Relaxed surfaces of Co2TiO4 (Fd-3m)

Miller indices refer to the conventional cell with roughly a = 8.4 Å. A slab's termination, or an adsorbate's site, needn't be the most stable one. Unless it was free, the lattice is the bulk crystal's, which may come from another functional.

A (100) slab with H added as an adsorbate (24 Co, 1 H, 48 O and 12 Ti atoms, net moment 71 μB), relaxed in RPBE with the first 43 atoms held:
85
Lattice="8.5112 0 0 0 8.5128 0 0 0 27.4668" pbc="T T F"
O 4.113 0.312 7.042
O 2.382 2.044 7.044
O 6.238 1.919 7.09
O 0.012 4.187 7.07
O 3.991 4.168 7.088
O 6.257 6.453 7.07
O 0.268 0.333 7.227
Co 8.205 2.223 7.236
Co 4.293 6.134 7.239
O 2.402 6.708 7.231
Co 1.965 4.008 7.319
Co 6.076 8.406 7.316
Ti 4.278 2.209 7.421
Ti 2.129 0.056 7.51
Ti 7.43 5.36 8.047
O 6.408 4.338 9.204
O 8.48 6.413 9.175
O 6.409 0.037 9.298
O 0.018 2.147 9.333
Co 6.491 2.19 9.257
O 4.409 2.339 9.255
O 2.106 4.338 9.302
Co 4.26 4.42 9.256
Co 2.062 6.413 9.304
O 4.216 6.457 9.332
Co 8.482 8.508 9.3
O 2.061 8.504 9.36
Ti 1.098 3.212 10.387
Ti 5.285 7.537 10.382
Co 8.479 6.42 11.343
O 8.502 0.029 11.424
Co 2.141 0.065 11.435
Co 4.288 2.22 11.384
O 6.395 2.223 11.391
O 0.01 4.317 11.422
O 4.293 4.333 11.385
Co 6.432 4.367 11.365
O 2.098 6.44 11.431
O 6.375 6.461 11.434
O 4.242 0.118 11.461
O 2.19 2.168 11.461
Ti 7.437 1.122 12.483
Ti 3.202 5.378 12.483
O 2.115 0.067 13.541
O 0.026 2.184 13.542
O 4.264 2.209 13.538
O 2.14 4.278 13.536
Co 8.5 4.319 13.533
O 6.395 4.372 13.52
O 8.44 6.431 13.503
Co 4.204 0.117 13.599
O 6.334 0.075 13.569
Co 2.157 2.167 13.625
O 4.235 6.479 13.575
Co 6.351 6.464 13.581
Ti 5.355 3.276 14.604
Ti 1.019 7.479 14.573
O 0.004 0.092 15.643
O 0.07 4.261 15.601
O 2.092 6.408 15.633
Co 6.338 0.17 15.676
Co 0.055 2.165 15.67
O 6.398 2.194 15.672
Co 2.16 4.274 15.671
O 4.228 4.288 15.689
Co 4.122 6.425 15.709
O 6.194 6.592 15.686
O 4.203 0.079 15.754
O 2.15 2.172 15.797
Ti 3.201 1.108 16.914
Ti 8.506 4.354 17.451
Ti 6.34 6.519 17.52
Co 0.135 8.3 17.636
O 8.21 2.451 17.715
Co 4.595 4.128 17.679
Co 2.435 6.493 17.724
O 1.845 4.604 17.755
O 6.638 8.433 17.79
Co 6.346 2.103 17.876
O 4.395 2.196 17.885
O 6.529 4.592 17.914
O 4.397 6.167 17.864
O 8.254 6.321 17.88
O 2.098 8.456 17.882
H 6.381 2.138 19.344

A (100) slab (24 Co, 48 O and 12 Ti atoms, net moment 72 μB), relaxed in RPBE with the first 43 atoms held:
84
Lattice="8.5112 0 0 0 8.5128 0 0 0 27.4668" pbc="T T F"
O 4.113 0.312 7.042
O 2.382 2.044 7.044
O 6.238 1.919 7.09
O 0.012 4.187 7.07
O 3.991 4.168 7.088
O 6.257 6.453 7.07
O 0.268 0.333 7.227
Co 8.205 2.223 7.236
Co 4.293 6.134 7.239
O 2.402 6.708 7.231
Co 1.965 4.008 7.319
Co 6.076 8.406 7.316
Ti 4.278 2.209 7.421
Ti 2.129 0.056 7.51
Ti 7.43 5.36 8.047
O 6.408 4.338 9.204
O 8.48 6.413 9.175
O 6.409 0.037 9.298
O 0.018 2.147 9.333
Co 6.491 2.19 9.257
O 4.409 2.339 9.255
O 2.106 4.338 9.302
Co 4.26 4.42 9.256
Co 2.062 6.413 9.304
O 4.216 6.457 9.332
Co 8.482 8.508 9.3
O 2.061 8.504 9.36
Ti 1.098 3.212 10.387
Ti 5.285 7.537 10.382
Co 8.479 6.42 11.343
O 8.502 0.029 11.424
Co 2.141 0.065 11.435
Co 4.288 2.22 11.384
O 6.395 2.223 11.391
O 0.01 4.317 11.422
O 4.293 4.333 11.385
Co 6.432 4.367 11.365
O 2.098 6.44 11.431
O 6.375 6.461 11.434
O 4.242 0.118 11.461
O 2.19 2.168 11.461
Ti 7.437 1.122 12.483
Ti 3.202 5.378 12.483
O 2.113 0.061 13.543
O 0.038 2.189 13.525
O 4.261 2.208 13.531
O 2.144 4.282 13.539
Co 8.499 4.324 13.53
O 6.387 4.384 13.51
O 8.439 6.43 13.507
Co 4.203 0.112 13.599
O 6.341 0.078 13.579
Co 2.156 2.165 13.621
O 4.239 6.481 13.579
Co 6.348 6.478 13.589
Ti 5.348 3.287 14.584
Ti 1.021 7.476 14.578
Co 0.08 2.179 15.643
O 6.424 2.205 15.624
O 0.063 4.275 15.596
O 2.102 6.411 15.633
O 0.014 0.099 15.652
Co 6.369 0.168 15.704
Co 2.151 4.269 15.672
O 4.225 4.295 15.677
Co 4.139 6.441 15.716
O 6.219 6.598 15.716
O 4.224 0.084 15.761
O 2.163 2.17 15.786
Ti 3.201 1.104 16.917
Ti 8.506 4.333 17.451
Ti 6.356 6.482 17.549
Co 0.133 8.303 17.641
Co 6.343 1.908 17.722
O 8.242 2.462 17.711
Co 4.583 4.137 17.652
Co 2.452 6.487 17.716
O 1.846 4.607 17.75
O 4.373 2.195 17.899
O 6.529 4.579 17.936
O 4.404 6.165 17.888
O 8.247 6.322 17.912
O 2.101 8.448 17.885
O 6.625 8.448 17.868

A (100) slab with O2H added as an adsorbate (24 Co, 1 H, 50 O and 12 Ti atoms, net moment 71 μB), relaxed in RPBE with the first 43 atoms held:
87
Lattice="8.5112 0 0 0 8.5128 0 0 0 27.4668" pbc="T T F"
O 4.113 0.312 7.042
O 2.382 2.044 7.044
O 6.238 1.919 7.09
O 0.012 4.187 7.07
O 3.991 4.168 7.088
O 6.257 6.453 7.07
O 0.268 0.333 7.227
Co 8.205 2.223 7.236
Co 4.293 6.134 7.239
O 2.402 6.708 7.231
Co 1.965 4.008 7.319
Co 6.076 8.406 7.316
Ti 4.278 2.209 7.421
Ti 2.129 0.056 7.51
Ti 7.43 5.36 8.047
O 6.408 4.338 9.204
O 8.48 6.413 9.175
O 6.409 0.037 9.298
O 0.018 2.147 9.333
Co 6.491 2.19 9.257
O 4.409 2.339 9.255
O 2.106 4.338 9.302
Co 4.26 4.42 9.256
Co 2.062 6.413 9.304
O 4.216 6.457 9.332
Co 8.482 8.508 9.3
O 2.061 8.504 9.36
Ti 1.098 3.212 10.387
Ti 5.285 7.537 10.382
Co 8.479 6.42 11.343
O 8.502 0.029 11.424
Co 2.141 0.065 11.435
Co 4.288 2.22 11.384
O 6.395 2.223 11.391
O 0.01 4.317 11.422
O 4.293 4.333 11.385
Co 6.432 4.367 11.365
O 2.098 6.44 11.431
O 6.375 6.461 11.434
O 4.242 0.118 11.461
O 2.19 2.168 11.461
Ti 7.437 1.122 12.483
Ti 3.202 5.378 12.483
O 0.038 2.191 13.527
O 4.252 2.201 13.528
Co 0.001 4.326 13.539
O 6.403 4.373 13.498
O 8.478 6.421 13.532
O 2.111 0.041 13.562
Co 4.201 0.105 13.605
O 6.346 0.079 13.573
Co 2.152 2.156 13.623
O 2.142 4.314 13.581
O 4.239 6.49 13.558
Co 6.372 6.476 13.572
Ti 5.351 3.284 14.57
Ti 1.048 7.46 14.629
O 0.015 0.092 15.65
Co 0.06 2.157 15.647
O 6.419 2.21 15.624
O 0.08 4.243 15.605
O 4.244 4.316 15.646
O 4.227 0.095 15.75
Co 6.374 0.177 15.7
Co 2.185 4.296 15.7
Co 4.16 6.458 15.674
O 6.237 6.613 15.669
O 2.155 2.176 15.779
O 2.123 6.476 15.804
Ti 3.2 1.119 16.902
Ti 8.475 4.315 17.446
Ti 6.319 6.474 17.51
Co 0.139 8.283 17.647
Co 6.336 1.905 17.722
O 8.238 2.445 17.723
Co 4.525 4.177 17.658
O 1.877 4.595 17.703
O 4.416 6.174 17.792
O 6.631 8.434 17.844
O 4.365 2.212 17.875
O 6.514 4.55 17.874
O 8.238 6.297 17.87
Co 2.243 6.482 17.908
O 2.096 8.482 17.906
O 2.143 6.376 19.689
H 2.699 8.151 20.042
O 3.013 7.281 20.375
